Relaxed structures from a DFT study of CHC adsorbed on Ru(0001) precovered with 3.9 CN per nm²

They can include metastable forms and reference structures, such as a clean host or a free molecule. Learned potentials proposed many of the starting structures, and made any amorphous part.

A slab (C6HN4Ru64), relaxed in rev-vdW-DF2 with the first 32 atoms held:
75
Lattice="10.8425 0 0 -5.4212 9.3898 0 0 0 22.5" pbc="T T F"
Ru 0 1.565 6
Ru 2.711 1.565 6
Ru 5.421 1.565 6
Ru 8.132 1.565 6
Ru -1.355 3.912 6
Ru 1.355 3.912 6
Ru 4.066 3.912 6
Ru 6.777 3.912 6
Ru -2.711 6.26 6
Ru 0 6.26 6
Ru 2.711 6.26 6
Ru 5.421 6.26 6
Ru -4.066 8.607 6
Ru -1.355 8.607 6
Ru 1.355 8.607 6
Ru 4.066 8.607 6
Ru 1.355 0.783 8.138
Ru 4.066 0.783 8.138
Ru 6.777 0.783 8.138
Ru 9.487 0.783 8.138
Ru 0 3.13 8.138
Ru 2.711 3.13 8.138
Ru 5.421 3.13 8.138
Ru 8.132 3.13 8.138
Ru -1.355 5.477 8.138
Ru 1.355 5.477 8.138
Ru 4.066 5.477 8.138
Ru 6.777 5.477 8.138
Ru -2.711 7.825 8.138
Ru 0 7.825 8.138
Ru 2.711 7.825 8.138
Ru 5.421 7.825 8.138
Ru 0.011 1.563 10.244
Ru 0.018 6.272 10.235
Ru 2.705 1.577 10.274
Ru 5.431 1.57 10.277
Ru 8.146 1.552 10.273
Ru -1.331 3.908 10.284
Ru 1.364 3.908 10.28
Ru 4.069 3.904 10.269
Ru 6.778 3.923 10.254
Ru -2.713 6.281 10.263
Ru 2.715 6.277 10.268
Ru 5.44 6.254 10.262
Ru -4.063 8.608 10.271
Ru -1.335 8.595 10.264
Ru 1.32 8.623 10.272
Ru 4.07 8.614 10.271
Ru 1.351 0.799 12.341
Ru 4.067 0.813 12.337
Ru 6.794 0.775 12.326
Ru 9.498 0.781 12.337
Ru 2.76 3.128 12.324
Ru 5.411 3.107 12.349
Ru 8.12 3.09 12.325
Ru -1.396 5.438 12.325
Ru 1.459 5.411 12.35
Ru 4.078 5.481 12.339
Ru 5.43 7.762 12.347
Ru -2.764 7.857 12.344
Ru 2.72 7.873 12.342
Ru 6.815 5.497 12.379
Ru 0.008 3.243 12.521
Ru 0.027 7.84 12.56
C 0.074 6.149 13.577
C -0.013 1.745 13.804
C 6.801 4.106 13.799
C -1.244 8.662 13.809
C 3.781 7.193 13.857
C -0.044 4.833 14.014
N 6.814 2.954 14.247
N -2.313 9.011 14.313
N -0.212 0.669 14.357
N 4.711 6.58 14.355
H -0.093 4.494 15.052

A slab (C6HN4Ru64), relaxed in rev-vdW-DF2 with the first 32 atoms held:
75
Lattice="10.8425 0 0 -5.4212 9.3898 0 0 0 22.5" pbc="T T F"
Ru 0 1.565 6
Ru 2.711 1.565 6
Ru 5.421 1.565 6
Ru 8.132 1.565 6
Ru -1.355 3.912 6
Ru 1.355 3.912 6
Ru 4.066 3.912 6
Ru 6.777 3.912 6
Ru -2.711 6.26 6
Ru 0 6.26 6
Ru 2.711 6.26 6
Ru 5.421 6.26 6
Ru -4.066 8.607 6
Ru -1.355 8.607 6
Ru 1.355 8.607 6
Ru 4.066 8.607 6
Ru 1.355 0.783 8.138
Ru 4.066 0.783 8.138
Ru 6.777 0.783 8.138
Ru 9.487 0.783 8.138
Ru 0 3.13 8.138
Ru 2.711 3.13 8.138
Ru 5.421 3.13 8.138
Ru 8.132 3.13 8.138
Ru -1.355 5.477 8.138
Ru 1.355 5.477 8.138
Ru 4.066 5.477 8.138
Ru 6.777 5.477 8.138
Ru -2.711 7.825 8.138
Ru 0 7.825 8.138
Ru 2.711 7.825 8.138
Ru 5.421 7.825 8.138
Ru 0.011 1.567 10.248
Ru 0.019 6.272 10.244
Ru 1.326 8.628 10.25
Ru 2.715 1.562 10.286
Ru 5.427 1.558 10.267
Ru 8.145 1.552 10.277
Ru -1.338 3.915 10.277
Ru 1.357 3.921 10.29
Ru 4.066 3.908 10.279
Ru 6.778 3.919 10.257
Ru -2.72 6.278 10.254
Ru 2.714 6.272 10.262
Ru 5.434 6.261 10.266
Ru -4.057 8.614 10.272
Ru -1.345 8.579 10.253
Ru 4.075 8.616 10.269
Ru 6.774 0.744 12.328
Ru 1.346 0.758 12.348
Ru 9.492 0.787 12.343
Ru 5.447 3.117 12.331
Ru 8.123 3.092 12.331
Ru -1.408 5.454 12.337
Ru 4.068 5.496 12.337
Ru -2.732 7.841 12.312
Ru 2.716 7.873 12.338
Ru 4.089 0.753 12.378
Ru 2.746 3.147 12.359
Ru 1.421 5.441 12.364
Ru 6.815 5.503 12.371
Ru 5.449 7.772 12.353
Ru 0.005 7.877 12.415
Ru 0 3.245 12.487
C -0.004 6.3 13.596
C 0.002 1.765 13.79
C 6.833 4.144 13.825
C 3.775 7.207 13.858
C 3.631 1.859 13.972
C -0.011 4.962 13.986
N -0.003 0.662 14.33
N 6.907 3.009 14.29
N 4.715 6.608 14.353
N 3.189 2.791 14.595
H -0.014 4.571 15.007

A slab (C6HN4Ru64), relaxed in rev-vdW-DF2 with the first 32 atoms held:
75
Lattice="10.8425 0 0 -5.4212 9.3898 0 0 0 22.5" pbc="T T F"
Ru 0 1.565 6
Ru 2.711 1.565 6
Ru 5.421 1.565 6
Ru 8.132 1.565 6
Ru -1.355 3.912 6
Ru 1.355 3.912 6
Ru 4.066 3.912 6
Ru 6.777 3.912 6
Ru -2.711 6.26 6
Ru 0 6.26 6
Ru 2.711 6.26 6
Ru 5.421 6.26 6
Ru -4.066 8.607 6
Ru -1.355 8.607 6
Ru 1.355 8.607 6
Ru 4.066 8.607 6
Ru 1.355 0.783 8.138
Ru 4.066 0.783 8.138
Ru 6.777 0.783 8.138
Ru 9.487 0.783 8.138
Ru 0 3.13 8.138
Ru 2.711 3.13 8.138
Ru 5.421 3.13 8.138
Ru 8.132 3.13 8.138
Ru -1.355 5.477 8.138
Ru 1.355 5.477 8.138
Ru 4.066 5.477 8.138
Ru 6.777 5.477 8.138
Ru -2.711 7.825 8.138
Ru 0 7.825 8.138
Ru 2.711 7.825 8.138
Ru 5.421 7.825 8.138
Ru 5.43 1.564 10.236
Ru 5.435 6.272 10.238
Ru 2.723 1.55 10.283
Ru 0.004 1.572 10.265
Ru 8.13 1.576 10.278
Ru -1.354 3.905 10.27
Ru 1.356 3.921 10.252
Ru 4.091 3.911 10.286
Ru 6.783 3.91 10.282
Ru -2.705 6.277 10.27
Ru 0.017 6.258 10.26
Ru 2.707 6.272 10.255
Ru -4.104 8.618 10.278
Ru -1.349 8.615 10.271
Ru 1.353 8.612 10.263
Ru 4.076 8.595 10.266
Ru 1.364 0.776 12.322
Ru 4.088 0.786 12.341
Ru 6.772 0.8 12.34
Ru 9.511 0.796 12.345
Ru -0.005 3.112 12.343
Ru 2.7 3.095 12.327
Ru 8.187 3.123 12.326
Ru 4.024 5.444 12.328
Ru -1.342 5.484 12.341
Ru 0.019 7.769 12.348
Ru -2.693 7.872 12.341
Ru 6.89 5.411 12.351
Ru 1.39 5.488 12.377
Ru 2.648 7.82 12.357
Ru 5.433 3.246 12.528
Ru 5.436 7.877 12.539
C 5.501 6.169 13.548
C 5.432 1.749 13.802
C 1.374 4.102 13.805
C 3.706 8.591 13.825
C -1.639 7.196 13.86
C 5.388 4.851 14
N 5.361 0.641 14.331
N 1.383 2.95 14.251
N 4.704 9.186 14.27
N -0.706 6.59 14.361
H 5.34 4.529 15.044

A slab (C4N4Ru64), relaxed in rev-vdW-DF2 with the first 32 atoms held:
72
Lattice="10.8425 0 0 -5.4212 9.3898 0 0 0 22.5" pbc="T T F"
Ru 0 1.565 6
Ru 2.711 1.565 6
Ru 5.421 1.565 6
Ru 8.132 1.565 6
Ru -1.355 3.912 6
Ru 1.355 3.912 6
Ru 4.066 3.912 6
Ru 6.777 3.912 6
Ru -2.711 6.26 6
Ru 0 6.26 6
Ru 2.711 6.26 6
Ru 5.421 6.26 6
Ru -4.066 8.607 6
Ru -1.355 8.607 6
Ru 1.355 8.607 6
Ru 4.066 8.607 6
Ru 1.355 0.783 8.138
Ru 4.066 0.783 8.138
Ru 6.777 0.783 8.138
Ru 9.487 0.783 8.138
Ru 0 3.13 8.138
Ru 2.711 3.13 8.138
Ru 5.421 3.13 8.138
Ru 8.132 3.13 8.138
Ru -1.355 5.477 8.138
Ru 1.355 5.477 8.138
Ru 4.066 5.477 8.138
Ru 6.777 5.477 8.138
Ru -2.711 7.825 8.138
Ru 0 7.825 8.138
Ru 2.711 7.825 8.138
Ru 5.421 7.825 8.138
Ru 2.719 1.549 10.28
Ru -0.002 1.572 10.276
Ru 5.428 1.567 10.254
Ru 8.133 1.573 10.275
Ru -1.355 3.901 10.274
Ru 1.358 3.917 10.256
Ru 4.08 3.914 10.268
Ru 6.794 3.916 10.272
Ru -2.712 6.259 10.272
Ru 0.015 6.258 10.259
Ru 2.715 6.26 10.257
Ru 5.438 6.257 10.269
Ru -4.083 8.617 10.254
Ru -1.355 8.611 10.275
Ru 1.365 8.607 10.272
Ru 4.065 8.598 10.256
Ru 1.37 0.769 12.321
Ru 2.725 3.102 12.329
Ru 8.172 3.13 12.326
Ru -1.344 5.475 12.343
Ru 4.111 5.466 12.312
Ru 6.752 5.463 12.33
Ru -2.728 7.822 12.349
Ru 0.026 7.764 12.348
Ru 4.092 0.772 12.357
Ru 6.766 0.779 12.352
Ru 9.5 0.804 12.351
Ru -0.001 3.105 12.356
Ru 5.436 3.198 12.376
Ru 1.384 5.488 12.375
Ru 2.695 7.798 12.374
Ru 5.457 7.813 12.358
C 5.436 1.865 13.823
C 1.405 4.105 13.799
C 3.876 8.496 13.795
C -1.652 7.178 13.863
N 1.344 2.952 14.241
N 4.876 9.098 14.214
N 5.386 0.719 14.275
N -0.674 6.627 14.343
